Relaxed point defects in SrYGa3O7 (Cmm2)

Each is one defect in a periodic cell, named by the atoms that it adds and removes. Nearby atoms may have rearranged, and its site needn't be the most stable one. Unless it was free, the lattice is the bulk crystal's, which may come from another functional.

Ga in place of one Sr atom (Ga13O28Sr3Y4, charge -1), loosely relaxed in r2SCAN:
48
Lattice="-5.5364 -5.6818 5.2394 5.5364 -5.6818 5.2394 -5.5364 5.6818 5.2394" pbc="T T T"
O 0.001 -0.648 2.152
Ga -1.671 0.008 2.472
Ga -2.806 -2.819 2.69
O -1.43 -3.329 3.767
O 1.43 -3.325 3.764
O -1.818 0.113 4.281
Sr 0.001 -1.742 5.104
Ga -5.536 -3.25 5.279
Y -3.771 0.158 5.344
Y 1.744 -5.655 5.368
Y -1.744 -5.65 5.368
O 0.001 -4.202 6.246
O -5.535 -1.24 6.211
O -5.537 1.54 6.27
O -2.523 -1.357 6.681
O -2.889 -7.025 6.843
O 2.891 -7.027 6.844
O -2.975 -4.339 6.785
O 2.976 -4.34 6.783
O -2.433 1.436 6.782
O 0 -0.052 7.001
Ga -3.865 -5.673 7.712
Ga -1.688 -0.015 7.701
Ga -2.769 -2.816 7.807
Ga -2.73 -8.5 7.927
Ga -0.001 -4.025 8.046
Ga -5.536 -1.584 8.013
Ga 0 -7.215 8.07
Ga -5.536 1.636 8.084
O -6.902 -2.432 8.889
O -4.169 -2.429 8.894
O -1.343 -8.043 9.048
O -0.002 -5.619 9.013
O -1.407 -3.262 8.958
O 1.407 -3.261 8.955
O -5.535 0.005 8.995
O 1.345 -8.039 9.051
O -9.121 -0.215 9.449
O -1.953 -0.216 9.448
O -3.718 -5.567 9.521
Sr 0.001 -1.66 10.389
Sr -5.536 -3.805 10.476
Y -1.766 -5.521 10.585
O -5.536 -1.389 11.504
O -3.012 -7.037 11.921
O -3.105 -4.246 12.024
Ga -3.849 -5.698 12.941
Ga -2.767 -8.499 13.042

Ga in place of one Sr atom (Ga13O28Sr3Y4, charge +2, atomic moments summing to 0.9 μB), loosely relaxed in r2SCAN:
48
Lattice="-5.5364 -5.6818 5.2394 5.5364 -5.6818 5.2394 -5.5364 5.6818 5.2394" pbc="T T T"
Ga -1.599 0.264 2.354
Ga -2.717 -2.787 2.72
O -1.404 -3.408 3.803
O 1.411 -3.388 3.799
O -1.69 0.096 4.155
Sr -0.001 -1.833 5.236
Ga -5.514 -3.292 5.283
Y -3.681 0.22 5.314
Y -1.711 -5.703 5.382
Y 1.711 -5.707 5.393
O -5.536 -1.685 6.225
O -0.006 -4.301 6.284
O -5.538 1.317 6.31
O -5.533 -4.844 6.625
O -2.846 -4.222 6.694
O 2.833 -4.231 6.712
O -2.527 -1.264 6.723
O -2.431 1.512 6.755
O -3.193 -7 6.884
O 3.234 -7.01 6.878
O -0.003 -0.027 7.039
Ga -3.929 -5.417 7.593
Ga -1.681 0.095 7.725
Ga -2.697 -2.744 7.82
Ga -2.803 -8.473 7.953
Ga -0.005 -4.185 8.086
Ga -5.54 -1.695 8.066
Ga -5.529 1.524 8.122
Ga 0.006 -7.389 8.16
O -6.963 -2.46 8.935
O -4.127 -2.488 8.923
O -1.413 -3.384 8.997
O 1.396 -3.371 8.994
O -5.527 -0.103 9.021
O -1.272 -8.417 9.085
O 1.316 -8.35 9.117
O -0.013 -5.782 9.084
O -3.851 -5.587 9.394
O -9.177 -0.21 9.485
O -1.921 -0.239 9.474
Sr -0.01 -1.736 10.43
Sr -5.543 -3.837 10.533
Y -1.867 -5.438 10.558
O -5.524 -1.459 11.611
O -3.009 -6.94 11.968
O -3.118 -4.162 12.006
Ga -3.864 -5.586 12.968
Ga -2.847 -8.425 13.063

Ga in place of one Y atom (Ga13O28Sr4Y3, charge -2), loosely relaxed in r2SCAN:
48
Lattice="-5.5364 -5.6818 5.2394 5.5364 -5.6818 5.2394 -5.5364 5.6818 5.2394" pbc="T T T"
O -0.125 0.008 1.766
Ga -1.776 -0.005 2.47
Ga 2.736 -2.922 2.75
O -1.127 -2.784 3.355
O 1.507 -3.796 3.825
O -1.901 -0.007 4.269
Sr 0.074 -1.865 5.239
Y 1.602 -5.689 5.314
Sr -5.567 -3.83 5.338
Sr -5.585 3.823 5.35
Ga -2.079 -5.691 5.403
Y -3.699 -0.015 5.527
O -5.4 1.364 6.249
O 0.159 -4.098 6.294
O -5.402 -1.384 6.251
O 2.946 -7.02 6.674
O 2.917 -4.36 6.692
O -2.267 -1.422 6.823
O -2.27 1.41 6.817
O -3.632 -7.359 6.986
O -3.609 -4.023 6.974
Ga -3.965 -5.687 7.718
Ga 2.775 -2.887 7.763
Ga -1.475 -0.004 7.77
Ga -2.802 -2.772 7.992
Ga 0.054 -7.287 8.081
Ga 0.046 -4.078 8.076
Ga -5.589 -1.556 8.064
Ga -5.581 1.542 8.062
O -6.677 -2.904 8.604
O 1.346 -8.35 8.873
O 1.319 -2.982 8.85
O -6.072 -0.005 8.939
O -1.487 -7.799 9.024
O 0.298 -5.681 9.017
O -1.492 -3.575 9.032
O -4.037 -1.905 9.063
O -3.779 -5.685 9.534
O -1.626 -0.001 9.545
O -9.351 0.005 9.552
Y -1.674 -5.683 10.495
Sr -5.46 -3.828 10.48
O -5.353 -1.599 11.54
O -2.838 -7.02 12.006
O -2.843 -4.346 12.006
O -5.375 -5.685 12.19
Ga -3.719 -5.685 12.996
Ga -2.754 -2.798 13.001
